Relaxed structures: SrIr4Ga2Ge4

The outermost plane of Ge on both faces of a (001) film of SrIr4Ga2Ge4 was replaced by Si, Sn or Pb. The film has 22 atoms in its cell. They relaxed, at the in-plane lattice that an earlier step gave it.

A (001) film of SrIr4Ga2Ge4, about 9 Å thick (on the ordered crystal's own axes), relaxed in PBEsol:
22
Lattice="6.6493 0 0 0 6.6493 0 0 0 20.9585" pbc="T T F"
Ge 5.685 0.964 6.402
Ge 0.964 5.685 6.402
Ir 1.235 1.235 7.616
Ir 5.414 5.414 7.616
Sr 3.325 3.325 7.9
Ga 3.325 0 8.133
Ga 0 3.325 8.133
Ir 5.542 1.108 9.047
Ir 1.108 5.542 9.047
Ge 1.201 1.201 10.052
Ge 5.449 5.449 10.052
Ge 4.525 2.124 10.907
Ge 2.124 4.525 10.907
Ir 2.217 2.217 11.912
Ir 4.432 4.432 11.912
Ga 3.325 0 12.826
Ga 0 3.325 12.826
Sr 0 0 13.059
Ir 4.559 2.09 13.342
Ir 2.09 4.559 13.342
Ge 2.36 2.36 14.557
Ge 4.289 4.289 14.557

A (001) film of SrIr4Ga2Ge4, about 9 Å thick (on the ordered crystal's own axes), with Si for the outermost Ge, relaxed in PBEsol:
22
Lattice="6.6493 0 0 0 6.6493 0 0 0 21.1536" pbc="T T F"
Si 5.736 0.914 6.635
Si 0.914 5.736 6.635
Sr 3.325 3.325 7.584
Ir 1.181 1.181 7.746
Ir 5.468 5.468 7.746
Ga 3.325 0 8.376
Ga 0 3.325 8.376
Ir 5.41 1.239 9.093
Ir 1.239 5.41 9.093
Ge 1.052 1.052 10.2
Ge 5.597 5.597 10.2
Ge 4.376 2.273 10.954
Ge 2.273 4.376 10.954
Ir 2.085 2.085 12.061
Ir 4.564 4.564 12.061
Ga 3.325 0 12.778
Ga 0 3.325 12.778
Ir 4.506 2.143 13.407
Ir 2.143 4.506 13.407
Sr 0 0 13.57
Si 2.411 2.411 14.518
Si 4.238 4.238 14.518

A (001) film of SrIr4Ga2Ge4, about 9 Å thick (on the ordered crystal's own axes), with Sn for the outermost Ge, relaxed in PBEsol:
22
Lattice="6.6493 0 0 0 6.6493 0 0 0 21.1536" pbc="T T F"
Sn 5.564 1.085 6.284
Sn 1.085 5.564 6.284
Ir 1.248 1.248 7.696
Ir 5.401 5.401 7.696
Ga 3.325 0 8.209
Ga 0 3.325 8.209
Sr 3.325 3.325 8.206
Ir 5.564 1.085 9.161
Ir 1.085 5.564 9.161
Ge 1.226 1.226 10.131
Ge 5.423 5.423 10.131
Ge 4.551 2.098 11.023
Ge 2.098 4.551 11.023
Ir 2.24 2.24 11.993
Ir 4.409 4.409 11.993
Sr 0 0 12.948
Ga 3.325 0 12.944
Ga 0 3.325 12.944
Ir 4.573 2.076 13.457
Ir 2.076 4.573 13.457
Sn 2.239 2.239 14.87
Sn 4.41 4.41 14.87

A (001) film of SrIr4Ga2Ge4, about 9 Å thick (on the ordered crystal's own axes), with Pb for the outermost Ge, relaxed in PBEsol:
22
Lattice="6.6493 0 0 0 6.6493 0 0 0 21.1536" pbc="T T F"
Pb 5.509 1.14 6.177
Pb 1.14 5.509 6.177
Ir 1.257 1.257 7.695
Ir 5.392 5.392 7.695
Ga 3.325 0 8.205
Ga 0 3.325 8.205
Sr 3.325 3.325 8.301
Ir 5.574 1.075 9.167
Ir 1.075 5.574 9.167
Ge 1.237 1.237 10.122
Ge 5.412 5.412 10.122
Ge 4.562 2.087 11.031
Ge 2.087 4.562 11.031
Ir 2.249 2.249 11.987
Ir 4.4 4.4 11.987
Sr 0 0 12.852
Ga 3.325 0 12.949
Ga 0 3.325 12.949
Ir 4.582 2.068 13.459
Ir 2.068 4.582 13.459
Pb 2.184 2.184 14.976
Pb 4.465 4.465 14.976
